Relaxed structures: P42/mnm RuO2(100) on Cc Ga2Se3(010)

6 cells of RuO2(100) on 2 of Ga2Se3(010), with [012] along [101]; the film is strained by +1.7% and −0.6% in the plane and −0.5% along its normal. The learned potential PET-MAD placed the film on the substrate, for up to three pairs of terminations. DFT then relaxed up to 6 Å on each side of the interface, with the rest of the substrate held and the rest of the film rigid, and the same atoms of each slab alone.

The interface (32 Ga, 72 O, 36 Ru and 48 Se atoms), relaxed in r2SCAN+rVV10:
188
Lattice="4.5158 6.3271 0 -8.7997 6.3271 0 0 0 50.4" pbc="T T F"
Se -4.457 5.337 7.251
Se 2.2 5.337 7.251
Se 0.116 2.292 7.403
Se -2.026 8.619 7.403
Ga -2.509 6.401 7.858
Ga 4.149 6.401 7.858
Se -5.508 8.562 9.236
Se 1.149 8.563 9.236
Ga -1.055 2.98 9.339
Ga -5.377 6.078 9.319
Ga 1.281 6.078 9.319
Ga -3.197 9.307 9.339
Se -1.085 5.409 9.524
Se -3.227 11.736 9.524
Ga -4.388 3.164 11.262
Se -4.313 5.493 11.335
Se 2.345 5.493 11.335
Ga -6.529 9.491 11.262
Se 0.042 2.112 11.352
Se -2.1 8.439 11.352
Se -7.608 5.497 13.216
Se -0.95 5.497 13.216
Se -5.435 8.437 13.196
Se 1.223 8.437 13.196
Ga -1.078 3.166 13.26
Ga -3.22 9.493 13.26
Se -4.448 5.426 15.078
Se 2.21 5.426 15.078
Ga -2.104 6.135 15.153
Ga -6.504 9.298 15.225
Ga 0.154 9.298 15.225
Ga -4.246 12.462 15.153
Se -0.048 2.263 15.3
Se -2.19 8.59 15.3
Ga -5.478 6.329 17.118
Ga 1.18 6.329 17.118
Se -3.208 2.333 17.162
Se -1.035 5.274 17.182
Se -5.35 8.66 17.162
Se -3.177 11.601 17.182
Se 0.121 2.333 19.049
Se -4.364 5.274 19.029
Se 2.294 5.274 19.029
Se -2.021 8.66 19.049
Ga -2.149 6.329 19.093
Ga 4.509 6.329 19.093
Se -5.519 8.59 20.911
Se 1.139 8.59 20.911
Ga -1.033 2.971 20.986
Ga -3.175 9.298 20.986
Se -1.119 5.426 21.133
Ga -5.433 6.135 21.058
Ga 1.225 6.135 21.058
Se -3.261 11.754 21.133
Se 0.036 2.11 23.015
Ga 2.251 3.166 22.951
Se -4.279 5.497 22.995
Se 2.379 5.497 22.995
Se -2.106 8.437 23.015
Ga 0.109 9.493 22.951
Se 1.267 8.386 24.788
Ga -1.063 3.248 24.878
Se -1.106 5.571 24.878
Se -5.486 8.458 24.922
Ga -3.265 9.447 24.943
Se -3.098 11.779 24.933
Se -4.628 5.432 26.599
Ga 0.073 9.379 26.634
Ga -4.364 12.511 26.763
Se -0.064 2.274 26.888
Se 2.181 5.36 26.922
Ga -2.245 6.016 26.908
Se -2.183 8.546 26.968
Ga -6.498 9.223 27.08
Ga 0.744 6.719 28.549
Se -3.193 2.683 28.571
Se -0.841 4.917 28.569
Ga -5.882 5.814 28.698
Se -5.006 8.038 28.668
Se -8.199 5.927 29.045
O 1.523 2.654 30.233
O -5.694 4.695 30.157
O -1.386 1.425 30.315
O -2.867 5.726 30.314
O 0.227 6.906 30.348
O -4.226 10.038 30.433
Ru -5.534 8.809 31.019
Ru 0.382 1.344 31.056
Ru -1.084 5.552 31.057
Ru -3.998 4.487 31.157
Ru -2.512 9.815 31.206
Ru 1.96 6.663 31.311
O -2.196 4.134 31.9
O 0.747 5.16 31.898
O -6.562 7.312 31.854
O -3.681 8.362 31.913
O -0.705 9.391 31.925
O 3.777 6.271 31.984
O -0.032 2.577 32.513
O -4.419 5.722 32.513
O -1.449 6.776 32.53
O -2.886 11.044 32.542
O 1.497 7.889 32.59
O -5.853 9.974 32.56
Ru 1.168 3.933 33.335
Ru -6.191 6.072 33.323
Ru -3.233 7.109 33.315
Ru -1.796 2.906 33.353
Ru -0.292 8.155 33.352
Ru -4.659 11.32 33.369
O -3.59 3.209 34.198
O -0.602 4.255 34.192
O 2.356 5.301 34.201
O -7.968 6.369 34.198
O -5.008 7.417 34.183
O -2.057 8.47 34.183
O -1.381 1.621 34.73
O 1.586 2.665 34.729
O -5.789 4.79 34.714
O -2.811 5.837 34.713
O 0.156 6.885 34.735
O -4.237 10.039 34.736
Ru 0.387 1.328 35.576
Ru -4.017 4.497 35.571
Ru -1.042 5.544 35.574
Ru 1.929 6.598 35.577
Ru -5.443 8.701 35.577
Ru -2.471 9.764 35.576
O -2.243 4.204 36.429
O 0.729 5.258 36.429
O 3.701 6.313 36.429
O -6.643 7.367 36.429
O -3.671 8.422 36.429
O -0.699 9.476 36.429
O -0.046 2.62 36.928
O -4.446 5.784 36.928
O -1.474 6.838 36.928
O 1.498 7.893 36.928
O -5.874 10.002 36.928
O -2.902 11.056 36.928
Ru -1.81 2.907 37.791
Ru 1.162 3.962 37.791
Ru -6.21 6.071 37.791
Ru -3.238 7.126 37.791
Ru -0.266 8.18 37.791
Ru -4.666 11.344 37.791
O -3.578 3.189 38.646
O -0.606 4.243 38.646
O 2.366 5.298 38.646
O -7.978 6.352 38.646
O -5.006 7.407 38.646
O -2.034 8.461 38.646
O -1.379 1.605 39.161
O 1.593 2.66 39.161
O -5.779 4.769 39.161
O -2.807 5.823 39.161
O 0.165 6.878 39.161
O -4.235 10.041 39.161
Ru 0.39 1.32 40.023
Ru -4.01 4.483 40.023
Ru -1.038 5.538 40.023
Ru 1.934 6.592 40.023
Ru -5.438 8.701 40.023
Ru -2.466 9.756 40.023
O -2.243 4.202 40.883
O 0.729 5.257 40.883
O 3.701 6.311 40.883
O -6.643 7.366 40.883
O -3.671 8.42 40.883
O -0.699 9.475 40.883
O -0.033 2.593 41.413
O -4.433 5.756 41.413
O -1.461 6.811 41.413
O 1.511 7.865 41.413
O -5.861 9.974 41.413
O -2.889 11.029 41.413
Ru -1.835 2.983 42.255
Ru 1.136 4.038 42.255
Ru -6.235 6.147 42.255
Ru -3.263 7.201 42.255
Ru -0.292 8.256 42.255
Ru -4.691 11.419 42.255
O -3.513 2.99 43.164
O -0.541 4.045 43.164
O 2.431 5.099 43.164
O -7.913 6.154 43.164
O -4.941 7.208 43.164
O -1.969 8.262 43.164

The strained slab of P42/mnm RuO2(100) alone (72 O and 36 Ru atoms), relaxed in r2SCAN+rVV10:
108
Lattice="4.5158 6.3271 0 -8.7997 6.3271 0 0 0 26.88" pbc="T T F"
O -1.349 1.393 6.955
O 1.624 2.448 6.954
O -5.749 4.557 6.954
O -2.777 5.611 6.954
O 0.196 6.666 6.955
O -4.204 9.829 6.954
Ru 0.322 1.396 7.879
Ru -4.079 4.56 7.879
Ru -1.107 5.614 7.879
Ru 1.866 6.669 7.88
Ru -5.506 8.778 7.879
Ru -2.534 9.833 7.879
O -2.277 4.166 8.715
O 0.695 5.22 8.715
O 3.668 6.275 8.715
O -6.676 7.329 8.715
O -3.704 8.384 8.715
O -0.733 9.438 8.715
O -0.083 2.621 9.251
O -4.483 5.785 9.25
O -1.511 6.839 9.251
O 1.46 7.894 9.251
O -5.911 10.003 9.251
O -2.939 11.057 9.25
Ru -1.852 2.902 10.102
Ru 1.12 3.956 10.102
Ru -6.252 6.065 10.102
Ru -3.28 7.12 10.102
Ru -0.308 8.174 10.102
Ru -4.708 11.338 10.102
O -3.624 3.194 10.963
O -0.651 4.248 10.963
O 2.32 5.303 10.963
O -8.024 6.357 10.963
O -5.052 7.412 10.963
O -2.08 8.466 10.963
O -1.426 1.615 11.473
O 1.546 2.669 11.473
O -5.826 4.778 11.473
O -2.854 5.833 11.473
O 0.118 6.887 11.473
O -4.282 10.051 11.473
Ru 0.341 1.334 12.334
Ru -4.059 4.498 12.334
Ru -1.087 5.552 12.334
Ru 1.885 6.607 12.334
Ru -5.487 8.716 12.334
Ru -2.515 9.771 12.334
O -2.287 4.211 13.188
O 0.685 5.266 13.188
O 3.656 6.32 13.188
O -6.687 7.375 13.188
O -3.715 8.429 13.188
O -0.743 9.484 13.188
O -0.09 2.628 13.687
O -4.49 5.791 13.687
O -1.518 6.846 13.687
O 1.454 7.9 13.687
O -5.918 10.009 13.687
O -2.946 11.064 13.687
Ru -1.854 2.915 14.55
Ru 1.118 3.969 14.55
Ru -6.254 6.078 14.55
Ru -3.282 7.133 14.55
Ru -0.31 8.187 14.55
Ru -4.71 11.351 14.55
O -3.622 3.196 15.405
O -0.65 4.251 15.405
O 2.322 5.305 15.405
O -8.022 6.36 15.405
O -5.05 7.414 15.405
O -2.078 8.469 15.405
O -1.423 1.612 15.92
O 1.549 2.667 15.92
O -5.823 4.776 15.92
O -2.851 5.83 15.92
O 0.121 6.885 15.92
O -4.279 10.049 15.92
Ru 0.346 1.327 16.781
Ru -4.054 4.49 16.781
Ru -1.082 5.545 16.781
Ru 1.89 6.6 16.781
Ru -5.482 8.709 16.781
Ru -2.51 9.763 16.781
O -2.287 4.21 17.641
O 0.685 5.264 17.641
O 3.657 6.319 17.641
O -6.687 7.373 17.641
O -3.715 8.428 17.641
O -0.743 9.482 17.641
O -0.077 2.6 18.172
O -4.477 5.763 18.172
O -1.505 6.818 18.172
O 1.466 7.872 18.172
O -5.905 9.982 18.172
O -2.933 11.036 18.172
Ru -1.88 2.991 19.014
Ru 1.092 4.045 19.014
Ru -6.279 6.154 19.014
Ru -3.308 7.209 19.014
Ru -0.336 8.263 19.014
Ru -4.736 11.427 19.014
O -3.557 2.997 19.922
O -0.585 4.052 19.922
O 2.387 5.106 19.922
O -7.957 6.161 19.922
O -4.985 7.215 19.922
O -2.013 8.27 19.922
